Relaxed surfaces of CoAl6 (Cmcm)

Miller indices refer to the conventional cell with roughly a = 7.4 Å, b = 6.4 Å, c = 8.7 Å. A slab's termination, or an adsorbate's site, needn't be the most stable one. Unless it was free, the lattice is the bulk crystal's, which may come from another functional.

A (111) slab (36 Al and 6 Co atoms), relaxed in PBEsol:
42
Lattice="4.8968 0 0 0.7055 9.9626 0 0 0 25.5585" pbc="T T F"
Al 2.755 2.786 7.212
Al 4.133 7.156 7.172
Al 2.815 9.642 7.175
Al 5.195 4.428 7.349
Al 0.283 1.671 7.428
Co 5.16 9.342 7.838
Al 1.614 7.45 8.324
Al 2.781 5.177 8.406
Al 3.393 0.998 9.352
Co 3.999 3.409 9.474
Al 1.622 9.762 9.671
Al 1.515 2.957 9.787
Al 4.095 8.187 9.757
Al 5.234 5.594 9.871
Al 3.047 4.876 11.218
Al 1.918 7.398 11.24
Al 2.031 0.792 11.719
Al 4.5 2.37 11.673
Co 4.29 7.031 11.919
Al 5.207 9.491 12.042
Al 0.65 5.071 12.516
Al 2.13 3.07 13.042
Al 3.175 8.612 13.517
Co 3.387 1.11 13.639
Al 0.749 7.349 13.839
Al 3.177 5.771 13.886
Al 0.862 0.743 14.318
Al 4.63 3.265 14.34
Al 2.443 2.547 15.688
Al 1.265 5.184 15.772
Al 4.288 9.916 15.802
Al 1.864 8.342 15.888
Co 3.678 4.732 16.085
Al 4.284 7.143 16.207
Al 1.166 0.691 17.234
Al 4.896 2.964 17.152
Co 3.222 8.762 17.721
Al 2.498 6.469 18.131
Al 2.482 3.712 18.21
Al 4.923 5.355 18.347
Al 3.544 0.985 18.387
Al 0.671 8.462 18.384

A (100) slab (36 Al and 6 Co atoms), relaxed in PBEsol:
42
Lattice="6.4068 0 0 0 8.7048 0 0 0 24.1094" pbc="T T F"
Al 0 0 7.003
Al 0 4.352 7.003
Al 4.677 2.176 7.099
Al 1.73 6.529 7.099
Al 2.307 0.887 8.072
Al 2.307 3.465 8.072
Al 4.1 5.24 8.072
Al 4.1 7.817 8.072
Co 0.321 2.176 8.527
Co 6.086 6.529 8.527
Al 0 0 9.639
Al 0 4.352 9.639
Al 4.572 2.176 9.745
Al 1.835 6.529 9.745
Al 3.203 0 10.696
Al 1.396 2.176 10.686
Al 3.203 4.352 10.696
Al 5.011 6.529 10.686
Al 5.467 0.85 12.055
Co 3.464 2.176 12.055
Al 5.467 3.503 12.055
Al 0.94 5.202 12.055
Co 2.943 6.529 12.055
Al 0.94 7.855 12.055
Al 3.203 0 13.413
Al 1.396 2.176 13.424
Al 3.203 4.352 13.413
Al 5.011 6.529 13.424
Al 4.572 2.176 14.364
Al 1.835 6.529 14.364
Al 0 0 14.47
Al 0 4.352 14.47
Co 0.321 2.176 15.583
Co 6.086 6.529 15.583
Al 2.307 0.887 16.037
Al 2.307 3.465 16.037
Al 4.1 5.24 16.037
Al 4.1 7.817 16.037
Al 4.677 2.176 17.01
Al 1.73 6.529 17.01
Al 0 0 17.107
Al 0 4.352 17.107

A (101) slab (48 Al and 8 Co atoms), relaxed in PBEsol:
56
Lattice="6.4068 0 0 0 11.4298 0 0 0 24.5246" pbc="T T F"
Al 1.051 1.472 7.009
Al 5.122 3.192 6.965
Al 2.153 7.187 7.009
Al 4.488 8.907 6.965
Al 3.533 0.121 7.429
Al 6.078 5.836 7.429
Al 3.326 4.941 8.049
Al 6.284 10.656 8.049
Co 3.061 2.419 8.186
Co 0.142 8.134 8.186
Al 0.978 3.616 8.512
Al 2.226 9.331 8.512
Al 5.212 1.614 9.109
Al 4.398 7.329 9.109
Al 1.812 0.822 9.632
Al 1.391 6.537 9.632
Al 5.44 4.731 9.93
Al 4.17 10.446 9.93
Al 2.99 3.411 10.384
Al 0.213 9.125 10.384
Co 6.139 0.148 10.906
Co 3.472 5.863 10.906
Al 0.202 2.647 11.232
Al 3.001 8.362 11.232
Al 4.058 1.145 11.577
Al 5.552 6.86 11.577
Al 1.363 5.149 11.986
Al 1.84 10.864 11.986
Al 4.566 4.224 12.538
Al 5.044 9.939 12.538
Al 2.349 2.513 12.948
Al 0.854 8.228 12.948
Al 6.204 1.011 13.293
Al 3.406 6.726 13.293
Co 0.268 3.51 13.618
Co 2.935 9.225 13.618
Al 3.417 0.248 14.141
Al 6.194 5.963 14.141
Al 2.236 4.643 14.594
Al 0.967 10.357 14.594
Al 4.595 2.836 14.893
Al 5.016 8.551 14.893
Al 1.195 2.045 15.416
Al 2.009 7.76 15.416
Al 5.429 0.042 16.012
Al 4.181 5.757 16.012
Co 3.345 1.239 16.338
Co 6.265 6.954 16.338
Al 0.123 4.432 16.476
Al 3.081 10.147 16.476
Al 2.874 3.538 17.096
Al 0.329 9.253 17.096
Al 5.356 2.187 17.516
Al 4.254 7.902 17.516
Al 1.285 0.466 17.559
Al 1.919 6.181 17.559

A (110) slab (36 Al and 6 Co atoms), relaxed in PBEsol:
42
Lattice="4.8968 0 0 0 8.7048 0 0 0 28.8017" pbc="T T F"
Al 0.124 6.529 7.205
Al 2.638 5.156 7.687
Al 2.638 7.901 7.687
Al 0.188 0.184 8.511
Al 0.188 4.168 8.511
Al 2.044 2.176 8.993
Co 3.893 6.529 9.518
Co 4.347 2.176 9.822
Al 1.432 6.529 9.866
Al 3.191 4.374 10.376
Al 3.191 8.684 10.376
Al 0.787 0.842 11.236
Al 0.787 3.51 11.236
Al 4.463 6.529 11.855
Al 3.304 2.176 12.1
Al 2.028 5.222 12.672
Al 2.028 7.835 12.672
Al 4.499 0.002 13.55
Al 4.499 4.35 13.55
Al 1.24 2.176 13.83
Co 3.344 6.529 14.212
Co 3.627 2.176 14.589
Al 0.835 6.529 14.972
Al 2.472 4.355 15.252
Al 2.472 8.702 15.252
Al 0.047 0.87 16.13
Al 0.047 3.483 16.13
Al 3.667 6.529 16.702
Al 2.508 2.176 16.947
Al 1.287 5.195 17.565
Al 1.287 7.862 17.565
Al 3.781 0.021 18.426
Al 3.781 4.331 18.426
Al 0.643 2.176 18.935
Co 2.624 6.529 18.98
Co 3.079 2.176 19.284
Al 0.031 6.529 19.808
Al 1.887 4.537 20.291
Al 1.887 8.52 20.291
Al 4.334 0.804 21.114
Al 4.334 3.549 21.114
Al 1.951 2.176 21.597

A (201) slab (36 Al and 6 Co atoms), relaxed in PBEsol:
42
Lattice="6.4068 0 0 -3.2034 9.4599 0 0 0 25.008" pbc="T T F"
Al 1.418 8.797 7.183
Al -0.915 7.182 7.645
Al -0.016 1.382 7.861
Al 2.32 0.201 8.386
Al 2.88 6.032 8.384
Co 3.472 8.393 8.48
Al 1.855 3.235 8.625
Al 4.193 1.692 9.31
Al 0.191 5.345 9.284
Al 1.264 7.913 9.616
Al 4.147 4.245 9.929
Co -0.237 2.957 10.003
Al 0.258 0.51 10.308
Al -1.769 7.309 10.319
Al 2.286 5.716 11.137
Al 3.015 0.115 11.274
Al 1.856 2.749 11.283
Co 0.276 7.064 11.732
Al -0.292 4.622 11.917
Al 5.024 2.048 12.004
Al 2.355 8.22 12.08
Al 0.848 0.55 12.928
Al -1.82 6.722 13.003
Al 3.495 4.148 13.091
Co 2.927 1.706 13.276
Al 1.348 6.021 13.725
Al 0.188 8.655 13.734
Al 0.917 3.054 13.871
Al 4.973 1.461 14.689
Al 2.946 8.26 14.7
Co 3.44 5.813 15.005
Al -0.944 4.525 15.079
Al 1.939 0.857 15.392
Al 3.012 3.425 15.724
Al -0.99 7.078 15.698
Al 1.349 5.535 16.383
Co 6.139 0.377 16.528
Al 0.324 2.738 16.624
Al 0.883 8.569 16.622
Al 3.219 7.388 17.147
Al 4.119 1.588 17.363
Al -1.418 9.433 17.825

A (112) slab (48 Al and 8 Co atoms), relaxed in PBEsol:
56
Lattice="4.8968 0 0 1.411 13.0267 0 0 0 26.8085" pbc="T T F"
Al 2.792 10.323 7.144
Al 5.157 8.955 7.169
Al 4.214 5.187 7.521
Al 5.282 11.664 7.614
Al 3.037 2.707 7.698
Al 2.862 7.643 8.219
Al 1.631 0.196 8.446
Al 1.765 5.069 8.549
Co 4.098 0.758 8.708
Co 5.274 7.135 8.763
Al 0.507 2.762 8.983
Al 1.154 9.353 9.633
Al 3.563 10.54 9.653
Al 4.151 5.179 10.199
Al 6.049 12.049 10.236
Al 3.044 1.873 10.46
Al 1.694 6.722 10.678
Al 4.123 7.989 10.825
Al 1.83 4.046 11.344
Al 0.558 1.475 11.495
Al 3.603 12.454 11.519
Co 4.804 10.319 11.718
Co 4.245 3.531 11.992
Al 2.309 9.752 12.076
Al 5.181 5.782 12.827
Al 6.025 12.174 12.915
Al 2.677 7.176 13.046
Al 3.215 1.626 13.276
Al 5.168 8.615 13.533
Al 0.809 3.064 13.763
Al 3.769 11.093 13.893
Al 3.201 4.458 13.981
Al 1.176 0.489 14.733
Co 4.137 6.709 14.817
Co 4.989 12.948 15.09
Al 2.928 8.766 15.314
Al 1.294 10.813 15.289
Al 1.655 6.194 15.464
Al 4.26 2.251 15.983
Al 1.792 3.518 16.13
Al 5.338 8.367 16.348
Al 4.232 5.061 16.61
Al 3.745 11.218 16.572
Al 2.332 0.887 17.176
Al 6.231 12.727 17.156
Al 2.979 7.478 17.826
Co 3.109 3.106 18.045
Co 4.285 9.482 18.101
Al 1.721 5.171 18.26
Al 1.855 10.045 18.363
Al 0.624 2.597 18.59
Al 5.346 7.534 19.11
Al 4.511 11.603 19.194
Al 4.169 5.053 19.288
Al 3.225 1.285 19.64
Al 2.105 12.944 19.664

A (221) slab (60 Al and 10 Co atoms), relaxed in PBEsol:
70
Lattice="4.8968 0 0 0.7055 18.0714 0 0 0 27.0933" pbc="T T F"
Al 5.094 5.578 7.215
Al 2.701 4.135 7.333
Al 0.249 2.953 7.841
Al 2.044 0.906 7.966
Al 2.708 6.785 7.97
Al 4.082 16.557 8.559
Co 4.399 0.773 8.677
Al 5.153 7.522 9.087
Al 5.108 13.925 9.297
Co 3.957 5.002 9.442
Al 2.634 12.271 9.583
Al 1.57 17.127 9.594
Al 3.265 2.702 9.728
Al 1.49 4.893 9.768
Al 2.097 9.348 10.086
Al 5.057 11.29 10.095
Al 2.686 14.886 10.176
Al 0.827 1.634 10.383
Al 3.344 0.139 10.82
Al 3.175 6.863 10.755
Co 4.381 9.064 10.91
Al 5.133 15.644 11.465
Co 3.923 13.398 11.602
Al 4.536 4.472 11.74
Al 0.759 7.326 11.843
Al 2.073 3.034 12.122
Al 3.342 11.018 12.138
Al 1.439 13.018 12.072
Al 1.869 17.664 12.402
Al 0.898 9.88 12.626
Al 4.549 1.847 12.795
Al 2.186 5.534 12.938
Al 2.995 15.217 12.999
Al 3.308 8.342 13.094
Co 4.243 17.498 13.154
Co 3.434 3.763 13.939
Al 4.369 12.918 14
Al 4.682 6.043 14.094
Al 5.491 15.726 14.156
Al 2.423 1.342 14.298
Al 1.882 11.38 14.468
Al 0.912 3.596 14.691
Al 4.899 0.155 14.972
Al 1.341 8.242 15.021
Al 4.335 10.242 14.955
Al 2.021 13.935 15.25
Al 3.141 16.788 15.353
Co 3.754 7.862 15.491
Al 2.544 5.616 15.628
Co 3.296 12.196 16.183
Al 3.627 3.049 16.274
Al 4.502 14.397 16.339
Al 1.247 1.555 16.71
Al 4.991 6.374 16.918
Al 2.62 9.97 16.999
Al 0.684 11.912 17.008
Al 1.291 16.367 17.326
Al 3.707 0.487 17.365
Al 1.21 4.133 17.5
Al 5.043 8.989 17.51
Co 3.72 16.258 17.651
Al 2.569 7.335 17.796
Al 2.524 13.738 18.006
Co 2.573 2.416 18.416
Al 3.595 4.703 18.534
Al 4.928 2.283 19.127
Al 4.969 14.475 19.123
Al 1.826 0.236 19.252
Al 4.976 17.125 19.761
Al 2.583 15.682 19.878
